Relaxed surfaces of Ni2SiO4 (Fd-3m)

Miller indices refer to the conventional cell with roughly a = 8.0 Å. A slab's termination, or an adsorbate's site, needn't be the most stable one. Unless it was free, the lattice is the bulk crystal's, which may come from another functional.

A (100) slab (16 Ni, 32 O and 8 Si atoms), relaxed in r2SCAN+rVV10+U:
56
Lattice="5.6838 0 0 0 5.6838 0 0 0 30.0562" pbc="T T F"
O 3.022 2.853 6.969
O 5.504 2.853 6.969
Ni 1.421 2.148 7.128
Si 4.263 2.816 7.952
O 4.263 1.393 8.898
O 4.263 4.209 8.929
O 1.421 1.484 9.037
Ni 0.043 5.623 9.037
Ni 2.799 5.623 9.037
O 1.421 4.197 9.122
Si 1.421 2.842 10.022
Ni 4.263 1.386 10.986
O 0.059 2.801 10.964
O 2.783 2.801 10.964
Ni 4.263 4.232 11
O 0.069 5.661 11.068
O 2.773 5.661 11.068
Si 1.421 5.655 12.022
O 1.421 1.321 12.973
Ni 2.846 2.807 13.02
Ni 5.68 2.807 13.02
O 1.421 4.299 12.965
O 4.263 1.318 13.065
O 4.263 4.301 13.066
Si 4.263 5.652 14.021
Ni 1.421 1.389 15.03
Ni 1.421 4.23 15.024
O 2.912 5.651 14.976
O 5.614 5.651 14.976
O 2.912 2.809 15.08
O 5.614 2.809 15.08
Si 4.263 2.81 16.034
O 4.263 1.459 16.988
O 4.263 4.159 16.989
Ni 2.846 5.649 17.036
Ni 5.68 5.649 17.036
O 1.421 1.457 17.089
O 1.421 4.162 17.08
Si 1.421 2.813 18.033
O 0.069 2.82 18.988
O 2.773 2.82 18.988
Ni 4.263 1.389 19.051
Ni 4.263 4.229 19.067
O 0.06 5.642 19.092
O 2.782 5.642 19.092
Si 1.421 0.001 20.035
O 1.421 1.356 20.933
Ni 0.044 2.783 21.018
Ni 2.798 2.783 21.018
O 1.421 4.327 21.023
O 4.263 1.37 21.12
O 4.263 4.238 21.157
Si 4.263 5.663 22.102
Ni 1.421 4.999 22.929
O 3.022 0.022 23.085
O 5.504 0.022 23.085

A (310) slab (40 Ni, 80 O and 20 Si atoms), relaxed in r2SCAN+rVV10+U:
140
Lattice="8.0381 0 0 0 12.7093 0 0 0 27.8345" pbc="T T F"
O 1.963 0.312 6.898
Ni 1.35 11.358 7.236
O 5.421 6.786 7.385
O 7.786 8.027 7.378
O 0.327 2.256 7.558
Si 1.104 0.993 8.084
Si 6.806 7.001 8.131
Ni 7.461 3.714 8.213
O 5.614 3.853 8.226
O 2.436 10.203 8.179
Ni 1.026 8.916 8.268
O 0.133 12.318 8.563
O 7.836 5.722 8.669
O 4.258 12.014 8.846
Ni 4.287 7.376 8.894
Ni 6.19 12.251 8.919
O 3.674 5.531 8.98
Ni 1.789 5.84 9.014
O 2.084 1.348 9.394
Ni 4.131 1.252 9.449
Si 4.795 4.427 9.439
Si 3.298 10.828 9.434
O 1.914 7.706 9.539
O 6.114 1.331 9.568
O 6.143 7.68 9.553
O 4.174 9.544 9.972
O 3.907 3.163 10.098
O 0.161 9.48 10.071
Ni 1.916 3.183 10.213
O 7.947 3.152 10.151
Ni 6.17 9.528 10.2
O 5.823 5.045 10.644
O 2.213 11.401 10.577
Ni 0.151 11.451 10.606
Ni 7.879 5.087 10.717
Si 7.042 1.907 10.761
Si 1.012 8.247 10.819
O 6.107 11.474 10.784
O 1.908 5.109 10.872
Ni 2.081 0.626 11.342
O 0.015 0.694 11.305
O 4.136 0.548 11.392
O 3.899 6.908 11.435
Ni 5.934 6.965 11.393
O 0.026 7.058 11.369
Ni 4.047 8.854 11.931
Ni 4.005 2.519 12.016
O 6.077 2.499 11.963
Si 2.957 5.724 12.029
O 1.993 8.879 11.967
Si 5.104 12.061 11.998
O 1.929 2.551 12.106
O 6.126 8.939 12.102
Ni 5.958 4.442 12.621
O 3.896 4.487 12.607
O 0.015 10.74 12.634
Ni 2.084 10.807 12.612
O 4.148 10.843 12.577
O 8.027 4.369 12.686
O 2.007 6.325 13.247
O 6.04 12.655 13.219
O 2.126 0.006 13.316
Si 0.96 3.176 13.297
Ni 7.997 6.344 13.289
O 5.938 6.369 13.339
Si 7.088 9.555 13.291
Ni 0.061 12.701 13.272
O 3.998 1.829 13.938
O 0.051 1.937 13.904
Ni 6.048 1.898 13.909
O 4.07 8.224 13.924
Ni 2.029 8.263 13.92
O 8.017 8.332 13.89
Si 3.069 0.606 14.538
O 1.919 3.792 14.489
Ni 3.978 3.817 14.539
Si 4.979 6.985 14.532
O 6.145 10.155 14.513
O 6.026 3.836 14.582
O 2.021 10.215 14.609
Ni 4.08 10.169 14.557
O 4.008 5.792 15.143
Ni 1.939 5.719 15.207
O 7.915 5.674 15.221
O 4.034 12.13 15.194
Ni 6.103 12.064 15.217
O 0.129 12.028 15.251
O 2.107 1.222 15.726
O 5.948 7.61 15.722
Si 6.977 4.437 15.799
Ni 8.024 7.642 15.812
Si 1.085 10.809 15.831
Ni 0.028 1.307 15.897
O 6.012 1.282 15.861
O 2.058 7.662 15.865
Ni 1.915 3.196 16.435
O 7.918 3.253 16.394
O 0.117 9.613 16.437
O 4.045 3.103 16.46
O 4.034 9.468 16.523
Ni 6.1 9.535 16.487
Si 5.031 1.914 17.01
O 5.927 5.052 16.956
O 2.088 11.396 17.044
Ni 3.86 5.075 17.111
Si 3.023 8.254 17.067
O 1.804 5.116 17.185
Ni 4.17 11.42 17.222
O 6.232 11.469 17.251
Ni 2.151 0.633 17.628
Ni 5.935 6.978 17.615
O 3.928 7.009 17.678
O 7.926 6.998 17.73
O 4.18 0.681 17.757
O 0.155 0.617 17.856
O 2.124 2.481 18.275
O 5.933 2.455 18.289
O 2.095 8.831 18.261
Si 0.776 5.734 18.39
O 6.104 8.814 18.434
Ni 0.112 8.909 18.38
Si 7.317 12.043 18.394
Ni 5.808 4.321 18.814
O 7.693 4.63 18.848
Ni 0.267 2.785 18.934
Ni 2.17 10.619 18.91
O 0.239 10.857 18.983
O 3.817 4.439 19.159
O 4.152 10.552 19.265
Ni 5.045 1.245 19.56
O 1.595 6.308 19.602
Ni 3.442 6.447 19.615
O 6.455 12.667 19.65
Si 2.787 3.16 19.697
Si 5.123 9.168 19.745
O 4.346 7.905 20.27
O 1.402 3.375 20.443
O 3.767 2.134 20.45
Ni 5.369 11.512 20.592
O 5.981 9.849 20.93

A (311) slab (40 Ni, 80 O and 20 Si atoms), relaxed in r2SCAN+rVV10+U:
140
Lattice="9.8446 0 0 -3.2815 10.8836 0 0 0 26.0979" pbc="T T F"
Ni 0.877 10.65 7.306
O 4.196 4.008 7.526
O 3.263 7.147 7.526
O 4.884 1.476 7.592
O -0.837 4.19 7.562
O -2.513 9.633 7.573
O 2.43 9.635 7.596
O 0.191 1.562 7.71
O -1.416 6.967 7.686
Ni 4.478 5.799 8.025
Ni 1.612 0.494 8.243
Ni 6.501 0.48 8.182
Ni 0.891 3.261 8.217
Si 7.657 3.8 8.249
Ni 0.089 5.932 8.215
Ni -0.84 8.635 8.233
Si 5.986 9.209 8.263
Si 4.148 2.718 8.435
Si 2.501 8.19 8.435
O 7.38 2.273 8.675
O 6.593 4.893 8.698
O 5.738 7.706 8.705
O 4.939 10.349 8.683
O 2.599 2.214 8.766
O 0.934 7.751 8.763
O 1.674 4.953 8.896
O -0.003 10.388 8.951
Ni 7.415 6.666 9.333
Ni 9.078 1.27 9.382
O 4.918 2.93 9.927
O 3.263 8.439 9.927
O 5.655 0.223 10.027
O 4.006 5.656 9.996
O 0.826 0.148 10.106
O -0.051 3.05 10.097
O -0.818 5.594 10.092
O -1.691 8.495 10.101
Si 2.436 5.184 10.293
Si 0.821 10.638 10.374
Ni 1.653 1.991 10.607
Ni 6.56 1.963 10.638
Ni 5.715 4.708 10.583
Ni 0.01 7.414 10.597
Ni 4.902 7.386 10.59
Ni 4.087 10.157 10.641
Si -0.805 4.213 10.979
Si -2.45 9.646 10.992
O 3.32 0.929 11.21
O 7.461 3.731 11.19
O 2.465 3.781 11.189
O 1.687 6.375 11.182
O 0.82 9.223 11.203
O 5.816 9.174 11.19
O 8.24 0.999 11.3
O 6.592 6.437 11.278
Ni 4.109 2.73 11.807
Ni 2.473 8.16 11.8
O 0.734 1.706 12.45
O -0.042 4.439 12.415
O -0.908 7.147 12.439
O -1.684 9.882 12.422
O 5.747 1.656 12.5
O 4.889 4.517 12.482
O 4.109 7.1 12.484
O 3.243 9.96 12.503
Si 9.02 1.238 12.746
Si 7.374 6.673 12.713
Ni 1.641 3.462 13.049
Ni 6.563 3.463 13.05
Ni 0.827 6.18 13.03
Ni 0.001 8.904 13.049
Ni 4.923 8.904 13.05
Ni 2.455 0.747 13.068
Si 5.753 0.253 13.385
Si 4.106 5.688 13.352
O 8.238 2.408 13.617
O 2.547 5.22 13.648
O 7.378 5.27 13.598
O 6.604 7.849 13.596
O 5.736 10.709 13.614
O 3.324 2.487 13.685
O 1.686 7.927 13.676
O 0.908 10.663 13.659
Ni -0.83 4.196 14.291
Ni -2.474 9.649 14.298
O 6.536 0.489 14.82
O 4.886 5.926 14.799
O 1.596 0.549 14.915
O 0.816 3.145 14.908
O 5.665 3.196 14.909
O -0.038 5.996 14.887
O -0.819 8.587 14.896
O 4.029 8.636 14.91
Si 4.086 2.715 15.121
Si 2.451 8.165 15.106
Ni 7.412 2.219 15.516
Ni 1.629 4.934 15.492
Ni 6.565 4.963 15.461
Ni 5.758 7.653 15.456
Ni -0.008 10.395 15.504
Ni 4.945 10.422 15.507
Si -0.819 7.171 15.724
Si 0.846 1.741 15.804
O 4.099 1.334 16.006
O 3.333 3.878 16.004
O 2.452 6.778 15.988
O 1.694 9.316 15.998
O 9.12 1.268 16.1
O 7.472 6.703 16.072
O 8.208 3.995 16.172
O 6.585 9.368 16.173
Ni 4.037 5.661 16.72
Ni 5.709 0.262 16.765
O 0.004 7.419 17.148
O 1.611 1.971 17.2
O 0.684 4.711 17.33
O -0.931 10.056 17.336
O 6.531 2.037 17.401
O 5.74 4.658 17.422
O 4.905 7.459 17.415
O 4.11 10.106 17.394
Si -0.863 4.203 17.662
Si -2.498 9.619 17.664
Si 5.466 3.13 17.848
Si 3.862 8.603 17.834
Ni 3.196 0.994 17.882
Ni 2.387 3.661 17.882
Ni 1.673 6.431 17.858
Ni 6.633 6.446 17.917
Ni 0.843 9.17 17.864
Ni 8.644 1.122 18.069
O 3.085 5.364 18.397
O 1.419 10.841 18.414
O 4.116 2.738 18.536
O -1.604 5.44 18.508
O -2.431 8.176 18.507
O 2.516 8.176 18.522
O 8.94 2.912 18.57
O 6.586 10.664 18.572
Ni -0.884 7.149 18.789

A (100) slab (24 Ni, 48 O and 12 Si atoms), relaxed in r2SCAN+rVV10+U with the first 34 atoms held:
84
Lattice="5.6838 0 0 0 5.6838 0 0 0 38.0942" pbc="T T F"
O 2.912 0 14.978
O 5.613 0 14.978
Ni 1.421 1.421 15.028
Ni 1.421 4.263 15.028
O 2.912 2.842 15.078
O 5.613 2.842 15.078
Si 4.263 2.842 16.033
Ni 0 0 17.038
Ni 2.842 0 17.038
O 4.263 1.491 16.988
O 4.263 4.193 16.988
O 1.421 1.491 17.087
O 1.421 4.193 17.087
Si 1.421 2.842 18.042
Ni 4.263 1.421 19.047
O 0.07 2.842 18.997
O 2.772 2.842 18.997
Ni 4.263 4.263 19.047
O 0.07 0 19.097
O 2.772 0 19.097
Si 1.421 0 20.052
O 1.421 1.351 21.007
O 1.421 4.333 21.007
O 4.263 1.351 21.106
Ni 0 2.842 21.057
Ni 2.842 2.842 21.057
O 4.263 4.333 21.106
Si 4.263 0 22.061
O 2.912 0 23.016
O 5.613 0 23.016
Ni 1.421 1.421 23.066
O 2.912 2.842 23.116
O 5.613 2.842 23.116
Ni 1.421 4.263 23.066
O 3.021 2.877 6.97
O 5.504 2.877 6.97
Ni 1.421 2.171 7.129
Si 4.263 2.84 7.952
O 4.263 1.417 8.899
O 4.263 4.233 8.93
O 1.421 1.508 9.039
Ni 0.043 5.648 9.038
Ni 2.799 5.648 9.038
O 1.421 4.221 9.122
Si 1.421 2.868 10.022
Ni 4.263 1.411 10.986
O 0.058 2.827 10.964
O 2.783 2.827 10.964
Ni 4.263 4.258 11.001
O 0.069 0.003 11.068
O 2.772 0.003 11.068
Si 1.421 5.682 12.023
O 1.421 1.349 12.973
Ni 2.846 2.836 13.02
Ni 5.68 2.836 13.02
O 1.421 4.327 12.967
O 4.263 1.347 13.065
O 4.263 4.331 13.067
Si 4.263 5.682 14.022
Si 4.263 2.839 24.071
O 4.263 1.487 25.025
O 4.263 4.187 25.029
O 1.421 1.483 25.126
O 1.421 4.188 25.121
Ni 2.846 5.675 25.076
Ni 5.679 5.675 25.076
Si 1.421 2.838 26.072
O 0.069 2.842 27.028
O 2.773 2.842 27.028
Ni 4.263 1.411 27.089
Ni 4.263 4.25 27.107
O 0.06 5.664 27.131
O 2.782 5.664 27.131
Si 1.421 0.021 28.074
O 1.421 1.377 28.972
Ni 0.044 2.803 29.058
Ni 2.798 2.803 29.058
O 1.421 4.347 29.061
O 4.263 1.39 29.158
O 4.263 4.258 29.196
Si 4.263 5.683 30.141
Ni 1.421 5.018 30.968
O 3.022 0.041 31.124
O 5.504 0.041 31.124
